Relaxed structures from a DFT study of CH3CHCH3 adsorbed on Al-terminated γ-TiAl(110)

They can include metastable forms and reference structures, such as a clean host or a free molecule. Learned potentials proposed many of the starting structures, and made any amorphous part.

A slab (Al48C3H7Ti36), relaxed in rev-vdW-DF2 with the first 48 atoms held:
94
Lattice="12.1905 0 0 -4.0635 11.2331 0 0 0 25" pbc="T T F"
Al 0 1.404 6
Al 4.064 1.404 6
Al 8.127 1.404 6
Al 0 4.212 6
Al 4.064 4.212 6
Al 8.127 4.212 6
Al 0 7.021 6
Al 4.064 7.021 6
Al 8.127 7.021 6
Al 0 9.829 6
Al 4.064 9.829 6
Al 8.127 9.829 6
Ti 2.032 0 7.404
Ti 6.095 0 7.404
Ti 10.159 0 7.404
Ti 2.032 2.808 7.404
Ti 6.095 2.808 7.404
Ti 10.159 2.808 7.404
Ti -2.032 5.617 7.404
Ti 2.032 5.617 7.404
Ti 6.095 5.617 7.404
Ti -2.032 8.425 7.404
Ti 2.032 8.425 7.404
Ti 6.095 8.425 7.404
Al 0 1.404 8.808
Al 4.064 1.404 8.808
Al 8.127 1.404 8.808
Al 0 4.212 8.808
Al 4.064 4.212 8.808
Al 8.127 4.212 8.808
Al 0 7.021 8.808
Al 4.064 7.021 8.808
Al 8.127 7.021 8.808
Al 0 9.829 8.808
Al 4.064 9.829 8.808
Al 8.127 9.829 8.808
Ti 2.032 0 10.212
Ti 6.095 0 10.212
Ti 10.159 0 10.212
Ti 2.032 2.808 10.212
Ti 6.095 2.808 10.212
Ti 10.159 2.808 10.212
Ti -2.032 5.617 10.212
Ti 2.032 5.617 10.212
Ti 6.095 5.617 10.212
Ti -2.032 8.425 10.212
Ti 2.032 8.425 10.212
Ti 6.095 8.425 10.212
Al -0.007 1.403 11.644
Al 4.07 1.404 11.644
Al 8.127 1.404 11.642
Al -0.001 4.204 11.638
Al 4.064 4.204 11.638
Al 8.128 4.225 11.621
Al 0 7.021 11.633
Al 4.06 7.014 11.632
Al 8.131 7.027 11.632
Al 0.001 9.836 11.637
Al 4.063 9.816 11.62
Al 8.126 9.837 11.639
Ti 6.125 2.812 13.043
Ti 10.127 2.813 13.044
Ti -2.02 5.622 13.038
Ti 2.026 5.604 13.048
Ti 6.089 5.619 13.038
Ti -2.026 8.437 13.049
Ti 2.021 8.419 13.038
Ti 6.101 8.421 13.038
Ti 2.062 11.228 13.041
Ti 6.061 11.228 13.046
Ti 2.031 0.01 13.072
Ti 2.031 2.797 13.072
Al 8.131 4.251 14.337
Al 4.063 9.789 14.338
Al -0.056 1.402 14.385
Al 4.12 1.404 14.386
Al -0.014 4.202 14.368
Al 4.077 4.205 14.369
Al 0.001 7.021 14.368
Al 4.058 7.012 14.359
Al 8.132 7.029 14.358
Al 0.017 9.838 14.369
Al 8.112 9.835 14.37
Al 8.127 1.402 14.709
C 8.091 1.415 16.747
H 7.37 2.224 16.976
H 9.83 2.744 16.97
H 2.493 11.087 16.967
H 10.21 1.015 17.103
H 4.165 10.495 17.114
C 7.558 0.113 17.345
C 9.45 1.78 17.346
H 7.498 0.168 18.448
H 9.398 1.848 18.448

A slab (Al48C3H7Ti36), relaxed in rev-vdW-DF2 with the first 48 atoms held:
94
Lattice="12.1905 0 0 -4.0635 11.2331 0 0 0 25" pbc="T T F"
Al 0 1.404 6
Al 4.064 1.404 6
Al 8.127 1.404 6
Al 0 4.212 6
Al 4.064 4.212 6
Al 8.127 4.212 6
Al 0 7.021 6
Al 4.064 7.021 6
Al 8.127 7.021 6
Al 0 9.829 6
Al 4.064 9.829 6
Al 8.127 9.829 6
Ti 2.032 0 7.404
Ti 6.095 0 7.404
Ti 10.159 0 7.404
Ti 2.032 2.808 7.404
Ti 6.095 2.808 7.404
Ti 10.159 2.808 7.404
Ti -2.032 5.617 7.404
Ti 2.032 5.617 7.404
Ti 6.095 5.617 7.404
Ti -2.032 8.425 7.404
Ti 2.032 8.425 7.404
Ti 6.095 8.425 7.404
Al 0 1.404 8.808
Al 4.064 1.404 8.808
Al 8.127 1.404 8.808
Al 0 4.212 8.808
Al 4.064 4.212 8.808
Al 8.127 4.212 8.808
Al 0 7.021 8.808
Al 4.064 7.021 8.808
Al 8.127 7.021 8.808
Al 0 9.829 8.808
Al 4.064 9.829 8.808
Al 8.127 9.829 8.808
Ti 2.032 0 10.212
Ti 6.095 0 10.212
Ti 10.159 0 10.212
Ti 2.032 2.808 10.212
Ti 6.095 2.808 10.212
Ti 10.159 2.808 10.212
Ti -2.032 5.617 10.212
Ti 2.032 5.617 10.212
Ti 6.095 5.617 10.212
Ti -2.032 8.425 10.212
Ti 2.032 8.425 10.212
Ti 6.095 8.425 10.212
Al 0.006 1.404 11.643
Al 4.063 1.404 11.642
Al 8.121 1.404 11.644
Al 0 4.205 11.637
Al 4.066 4.225 11.62
Al 8.126 4.204 11.639
Al -0.004 7.015 11.632
Al 4.068 7.027 11.632
Al 8.127 7.021 11.633
Al -0.001 9.816 11.621
Al 4.064 9.837 11.637
Al 8.128 9.837 11.638
Ti 2.061 2.814 13.038
Ti 6.062 2.813 13.047
Ti 2.027 5.621 13.037
Ti 6.106 5.622 13.039
Ti 10.153 5.605 13.049
Ti -2.043 8.419 13.04
Ti 2.039 8.422 13.037
Ti 6.101 8.437 13.048
Ti -2.003 11.229 13.044
Ti 2 11.228 13.043
Ti 10.158 0.011 13.072
Ti 10.159 2.799 13.072
Al 4.067 4.252 14.338
Al 0 9.791 14.336
Al 0.056 1.406 14.386
Al 8.072 1.404 14.384
Al 0.016 4.207 14.368
Al 8.111 4.202 14.37
Al -0.003 7.012 14.358
Al 4.068 7.029 14.359
Al 8.127 7.021 14.369
Al 4.051 9.836 14.367
Al 8.142 9.839 14.37
Al 4.063 1.405 14.708
C 4.03 1.383 16.744
H 5.879 0.213 16.966
H 3.384 0.512 16.974
H 2.367 2.81 16.954
H 6.104 1.969 17.099
H 3.982 3.538 17.123
C 5.416 1.14 17.343
C 3.383 2.632 17.342
H 5.372 1.069 18.445
H 3.316 2.564 18.444

A slab (Al48C3H7Ti36), relaxed in rev-vdW-DF2 with the first 48 atoms held:
94
Lattice="12.1905 0 0 -4.0635 11.2331 0 0 0 25" pbc="T T F"
Al 0 1.404 6
Al 4.064 1.404 6
Al 8.127 1.404 6
Al 0 4.212 6
Al 4.064 4.212 6
Al 8.127 4.212 6
Al 0 7.021 6
Al 4.064 7.021 6
Al 8.127 7.021 6
Al 0 9.829 6
Al 4.064 9.829 6
Al 8.127 9.829 6
Ti 2.032 0 7.404
Ti 6.095 0 7.404
Ti 10.159 0 7.404
Ti 2.032 2.808 7.404
Ti 6.095 2.808 7.404
Ti 10.159 2.808 7.404
Ti -2.032 5.617 7.404
Ti 2.032 5.617 7.404
Ti 6.095 5.617 7.404
Ti -2.032 8.425 7.404
Ti 2.032 8.425 7.404
Ti 6.095 8.425 7.404
Al 0 1.404 8.808
Al 4.064 1.404 8.808
Al 8.127 1.404 8.808
Al 0 4.212 8.808
Al 4.064 4.212 8.808
Al 8.127 4.212 8.808
Al 0 7.021 8.808
Al 4.064 7.021 8.808
Al 8.127 7.021 8.808
Al 0 9.829 8.808
Al 4.064 9.829 8.808
Al 8.127 9.829 8.808
Ti 2.032 0 10.212
Ti 6.095 0 10.212
Ti 10.159 0 10.212
Ti 2.032 2.808 10.212
Ti 6.095 2.808 10.212
Ti 10.159 2.808 10.212
Ti -2.032 5.617 10.212
Ti 2.032 5.617 10.212
Ti 6.095 5.617 10.212
Ti -2.032 8.425 10.212
Ti 2.032 8.425 10.212
Ti 6.095 8.425 10.212
Al 0.007 1.405 11.644
Al 4.064 1.404 11.642
Al 8.121 1.404 11.643
Al 0.001 4.205 11.638
Al 4.064 4.225 11.621
Al 8.126 4.205 11.637
Al -0.003 7.014 11.632
Al 4.067 7.027 11.632
Al 8.127 7.021 11.633
Al -0.001 9.816 11.621
Al 4.063 9.837 11.637
Al 8.128 9.837 11.637
Ti 2.065 2.813 13.046
Ti 6.066 2.813 13.04
Ti 2.026 5.621 13.038
Ti 6.106 5.622 13.038
Ti 10.153 5.604 13.049
Ti -2.044 8.419 13.039
Ti 2.038 8.422 13.038
Ti 6.101 8.437 13.048
Ti -2 11.228 13.044
Ti 2.003 11.228 13.043
Ti 10.159 0.011 13.071
Ti 10.16 2.799 13.072
Al 4.065 4.252 14.338
Al -0.005 9.79 14.336
Al 0.056 1.406 14.384
Al 8.071 1.404 14.385
Al 0.015 4.206 14.369
Al 8.11 4.203 14.369
Al -0.005 7.012 14.359
Al 4.069 7.029 14.359
Al 8.126 7.02 14.368
Al 4.05 9.836 14.369
Al 8.141 9.839 14.368
Al 4.062 1.405 14.707
C 4.098 1.388 16.744
H 2.243 0.229 16.969
H 4.739 0.514 16.976
H 5.771 2.801 16.955
H 2.027 1.986 17.096
H 4.163 3.544 17.115
C 2.71 1.154 17.342
C 4.753 2.634 17.34
H 2.754 1.086 18.445
H 4.816 2.57 18.443
